Relaxed structures from a DFT study of C at the (11-21)[1-100] symmetric tilt grain boundary in hcp Ru

They can include metastable forms and reference structures, such as a clean host or a free molecule. Learned potentials proposed many of the starting structures, and made any amorphous part.

A bicrystal and its third vector (Ru160), relaxed in r2SCAN:
160
Lattice="9.3673 0 0 -4.6836 8.9433 0 0 0 25.8879" pbc="T T T"
Ru 2.342 2.515 0
Ru 7.025 2.515 0
Ru 0 6.987 0
Ru 4.684 6.987 0
Ru 1.029 0.377 0.725
Ru 5.713 0.377 0.725
Ru -1.313 4.849 0.725
Ru 3.371 4.849 0.725
Ru 0.158 2.826 1.338
Ru 4.841 2.826 1.338
Ru -2.184 7.297 1.338
Ru 2.5 7.297 1.338
Ru 3.35 0.808 1.945
Ru 8.034 0.808 1.945
Ru 1.008 5.279 1.945
Ru 5.692 5.279 1.945
Ru 2.497 3.227 2.608
Ru 7.181 3.227 2.608
Ru 0.155 7.698 2.608
Ru 4.839 7.698 2.608
Ru 0.969 1.202 3.249
Ru 5.653 1.202 3.249
Ru -1.372 5.673 3.249
Ru 3.311 5.673 3.249
Ru 0.187 3.655 3.887
Ru 4.871 3.655 3.887
Ru -2.155 8.126 3.887
Ru 2.529 8.126 3.887
Ru 3.308 1.624 4.541
Ru 7.992 1.624 4.541
Ru 0.966 6.096 4.541
Ru 5.65 6.096 4.541
Ru 2.526 4.066 5.191
Ru 7.21 4.066 5.191
Ru 0.184 8.538 5.191
Ru 4.868 8.538 5.191
Ru 0.968 2.035 5.835
Ru 5.652 2.035 5.835
Ru -1.374 6.506 5.835
Ru 3.31 6.506 5.835
Ru 2.522 0 6.472
Ru 7.206 0 6.472
Ru 0.18 4.472 6.472
Ru 4.864 4.472 6.472
Ru 3.31 2.437 7.109
Ru 7.993 2.437 7.109
Ru 0.968 6.909 7.109
Ru 5.652 6.909 7.109
Ru 0.184 0.405 7.753
Ru 4.868 0.405 7.753
Ru -2.157 4.877 7.753
Ru 2.526 4.877 7.753
Ru 0.966 2.848 8.403
Ru 5.65 2.848 8.403
Ru -1.376 7.319 8.403
Ru 3.308 7.319 8.403
Ru 2.529 0.817 9.057
Ru 7.213 0.817 9.057
Ru 0.187 5.289 9.057
Ru 4.871 5.289 9.057
Ru -1.372 3.27 9.695
Ru 3.311 3.27 9.695
Ru -3.714 7.742 9.695
Ru 0.969 7.742 9.695
Ru 0.155 1.245 10.336
Ru 4.839 1.245 10.336
Ru -2.186 5.717 10.336
Ru 2.497 5.717 10.336
Ru 1.008 3.664 10.999
Ru 5.692 3.664 10.999
Ru -1.333 8.136 10.999
Ru 3.35 8.136 10.999
Ru 2.5 1.646 11.606
Ru 7.183 1.646 11.606
Ru 0.158 6.118 11.606
Ru 4.841 6.118 11.606
Ru -1.313 4.094 12.219
Ru 3.371 4.094 12.219
Ru -3.655 8.566 12.219
Ru 1.029 8.566 12.219
Ru 0 1.956 12.944
Ru 4.684 1.956 12.944
Ru -2.342 6.428 12.944
Ru 2.342 6.428 12.944
Ru 1.313 4.094 13.669
Ru 5.997 4.094 13.669
Ru -1.029 8.566 13.669
Ru 3.655 8.566 13.669
Ru 2.184 1.646 14.282
Ru 6.868 1.646 14.282
Ru -0.158 6.118 14.282
Ru 4.526 6.118 14.282
Ru -1.008 3.664 14.889
Ru 3.675 3.664 14.889
Ru -3.35 8.136 14.889
Ru 1.333 8.136 14.889
Ru -0.155 1.245 15.552
Ru 4.528 1.245 15.552
Ru -2.497 5.717 15.552
Ru 2.186 5.717 15.552
Ru 1.372 3.27 16.193
Ru 6.056 3.27 16.193
Ru -0.969 7.742 16.193
Ru 3.714 7.742 16.193
Ru 2.155 0.817 16.831
Ru 6.838 0.817 16.831
Ru -0.187 5.289 16.831
Ru 4.496 5.289 16.831
Ru -0.966 2.848 17.485
Ru 3.717 2.848 17.485
Ru -3.308 7.319 17.485
Ru 1.376 7.319 17.485
Ru -0.184 0.405 18.135
Ru 4.499 0.405 18.135
Ru -2.526 4.877 18.135
Ru 2.157 4.877 18.135
Ru 1.374 2.437 18.779
Ru 6.058 2.437 18.779
Ru -0.968 6.909 18.779
Ru 3.716 6.909 18.779
Ru 2.162 0 19.416
Ru 6.845 0 19.416
Ru -0.18 4.472 19.416
Ru 4.503 4.472 19.416
Ru -0.968 2.035 20.053
Ru 3.716 2.035 20.053
Ru -3.31 6.506 20.053
Ru 1.374 6.506 20.053
Ru 2.157 4.066 20.697
Ru 6.841 4.066 20.697
Ru -0.184 8.538 20.697
Ru 4.499 8.538 20.697
Ru 1.376 1.624 21.347
Ru 6.059 1.624 21.347
Ru -0.966 6.096 21.347
Ru 3.717 6.096 21.347
Ru -0.187 3.655 22
Ru 4.496 3.655 22
Ru -2.529 8.126 22
Ru 2.155 8.126 22
Ru 3.714 1.202 22.639
Ru 8.398 1.202 22.639
Ru 1.372 5.673 22.639
Ru 6.056 5.673 22.639
Ru 2.186 3.227 23.28
Ru 6.87 3.227 23.28
Ru -0.155 7.698 23.28
Ru 4.528 7.698 23.28
Ru 1.333 0.808 23.943
Ru 6.017 0.808 23.943
Ru -1.008 5.279 23.943
Ru 3.675 5.279 23.943
Ru -0.158 2.826 24.55
Ru 4.526 2.826 24.55
Ru -2.5 7.297 24.55
Ru 2.184 7.297 24.55
Ru 3.655 0.377 25.163
Ru 8.338 0.377 25.163
Ru 1.313 4.849 25.163
Ru 5.997 4.849 25.163

A bicrystal and its third vector (Ru80), relaxed in r2SCAN:
80
Lattice="7.0255 -4.4716 0 2.3418 4.4716 0 0 0 25.8907" pbc="T T T"
Ru 1.077 0.313 0.702
Ru 5.761 0.313 0.702
Ru 7.19 -1.745 1.368
Ru 4.848 2.727 1.368
Ru 3.351 0.719 1.948
Ru 8.034 0.719 1.948
Ru 4.836 -1.325 2.602
Ru 2.495 3.147 2.602
Ru 0.986 1.106 3.255
Ru 5.67 1.106 3.255
Ru 2.538 -0.907 3.888
Ru 7.221 -0.907 3.888
Ru 5.657 -2.935 4.539
Ru 3.315 1.536 4.539
Ru 4.876 -0.494 5.191
Ru 2.534 3.978 5.191
Ru 8.001 -2.525 5.838
Ru 5.659 1.947 5.838
Ru 2.531 -0.087 6.478
Ru 7.215 -0.087 6.478
Ru 5.661 -2.123 7.113
Ru 3.319 2.349 7.113
Ru 0.192 0.316 7.754
Ru 4.876 0.316 7.754
Ru 3.317 -1.715 8.402
Ru 8 -1.715 8.402
Ru 2.536 0.727 9.055
Ru 7.22 0.727 9.055
Ru 5.656 -1.3 9.704
Ru 3.314 3.171 9.704
Ru 7.203 -3.314 10.337
Ru 4.862 1.157 10.337
Ru 3.358 -0.888 10.993
Ru 8.042 -0.888 10.993
Ru 4.844 -2.926 11.639
Ru 2.502 1.546 11.639
Ru 1.008 -0.464 12.219
Ru 5.692 -0.464 12.219
Ru 7.101 -2.535 12.901
Ru 4.759 1.937 12.901
Ru 3.606 -0.313 13.648
Ru 8.29 -0.313 13.648
Ru 4.52 -2.727 14.313
Ru 2.178 1.745 14.313
Ru 1.333 -0.719 14.894
Ru 6.016 -0.719 14.894
Ru 6.873 -3.147 15.548
Ru 4.531 1.325 15.548
Ru 3.698 -1.106 16.2
Ru 8.381 -1.106 16.2
Ru 2.146 0.907 16.833
Ru 6.83 0.907 16.833
Ru 6.052 -1.536 17.484
Ru 3.711 2.935 17.484
Ru 6.833 -3.978 18.136
Ru 4.492 0.494 18.136
Ru 3.708 -1.947 18.783
Ru 1.367 2.525 18.783
Ru 2.153 0.087 19.424
Ru 6.836 0.087 19.424
Ru 6.048 -2.349 20.058
Ru 3.706 2.123 20.058
Ru 4.492 -0.316 20.699
Ru 9.175 -0.316 20.699
Ru 1.367 1.715 21.347
Ru 6.05 1.715 21.347
Ru 2.147 -0.727 22
Ru 6.831 -0.727 22
Ru 6.054 -3.171 22.649
Ru 3.712 1.3 22.649
Ru 4.506 -1.157 23.283
Ru 2.164 3.314 23.283
Ru 1.326 0.888 23.938
Ru 6.009 0.888 23.938
Ru 6.865 -1.546 24.584
Ru 4.523 2.926 24.584
Ru 3.676 0.464 25.165
Ru 8.359 0.464 25.165
Ru 4.608 -1.937 25.846
Ru 2.267 2.535 25.846

A bicrystal and its third vector (Ru40), relaxed in r2SCAN:
{"group": "C222_1", "cell": {"a": 4.684, "b": 8.943, "c": 25.89}, "sites": [["Ru", "4a", 0.0386, 0.5, 0], ["Ru", "4b", 0, 0.2186, 0.25], ["Ru", "8c", 0.0334, 0.1392, 0.1493], ["Ru", "8c", 0.0337, 0.3157, 0.8017], ["Ru", "8c", 0.0396, 0.0453, 0.0495], ["Ru", "8c", 0.0402, 0.4085, 0.9001], ["Ru", "8c", 0.2063, 0.3184, 0.0746], ["Ru", "8c", 0.2068, 0.2276, 0.9754], ["Ru", "8c", 0.2072, 0.1343, 0.8755], ["Ru", "8c", 0.2152, 0.4098, 0.1749], ["Ru", "8c", 0.22, 0.0422, 0.778]]}
